Hexagonal BaPt2Zn3 from first principles

BaPt2Zn3 was modelled from SrPt2Zn3 (P6/mmm; itself a constructed crystal) by replacing Sr by Ba.

Method
We optimised the atoms and lattice with plane-wave r2SCAN, keeping the symmetry. For comparison we relaxed it with the hybrid HSE06.

Computing times, on virtual CPUs of a shared AMD EPYC server
Method | k-points | One run
r2SCAN | 7×7×9 | 36 s on 1 CPU
r2SCAN+D3(BJ) | 7×7×9 | 32 s on 1 CPU
HSE06 | 6×6×7 | 44 s on 4 CPUs
One run is the wall time to compute the 6-atom cell from scratch, at fixed geometry with those k-points, plus any analysis of its bands, orbitals and charges, which differs between methods.

The plasma energy is the unscreened one, from the bands' slopes on the Fermi surface, which was sampled on a fine grid of its own, and not on the k-mesh. It is not the plasmon's energy, which is shifted by transitions between bands. Among metals that have been measured, Drude fits to optical data mostly come within 10% of such values for simple and noble metals. They are up to about 40% lower for transition metals and their compounds, and lower still for strongly correlated ones. The mean over directions is a root mean square, and can be far from the value in any one direction: here the values in the basal plane and along c differ by a factor of up to 1.7. Spin-orbit coupling can matter with Pt: in tests on metals with 5d elements, it lowered the plasma energy by 5% typically and 17% at most. The resistivity is only the part that phonons cause in a perfect, ordered crystal, by the Boltzmann equation with harmonic phonons and no thermal expansion. In tests, half of 74 compounds measured 1.1 to 2 times r2SCAN's value, or 1.2 to 2.1 times PBEsol's, in part from their defects. A quarter measured more, carbides often several times as much, and a few about a third less than was computed. Spin-orbit coupling is left out, and can matter with Pt: in tests with Ta, W, Re, Ir and Pt, leaving it out put the resistivity 4 to 36% low. The mean over directions is the inverse of the mean conductivity, and is near a polycrystal's value. HSE06 tends to make a metal's bands too wide and its moments too large, so a GGA is often nearer to measurement.

Structure
data_BaPt2Zn3
_symmetry_space_group_name_H-M 'P6/mmm'
_symmetry_Int_Tables_number 191
_cell_length_a 5.852
_cell_length_b 5.852
_cell_length_c 3.955
_cell_angle_alpha 90
_cell_angle_beta 90
_cell_angle_gamma 120
loop_
_atom_site_label
_atom_site_fract_x
_atom_site_fract_y
_atom_site_fract_z
Zn1 0 0.5 0.5
Ba1 0 0 0
Pt1 0.3333 0.6667 0

Stability
At 0 K, r2SCAN finds no imaginary vibration in a supercell of 72 atoms.

Properties
Property | Method and value
Formation energy (eV/atom) | r2SCAN gives −0.598, HSE06 gives −0.632
Volume per atom (Å³) | r2SCAN gives 19.55, HSE06 gives 19.83
Resistivity from phonons at 300 K (mean over directions), in μΩ cm | r2SCAN gives 18.0
Drude plasma energy (mean over directions), in eV | r2SCAN gives 5.45

It has no band gap in r2SCAN. It has none in HSE06 either.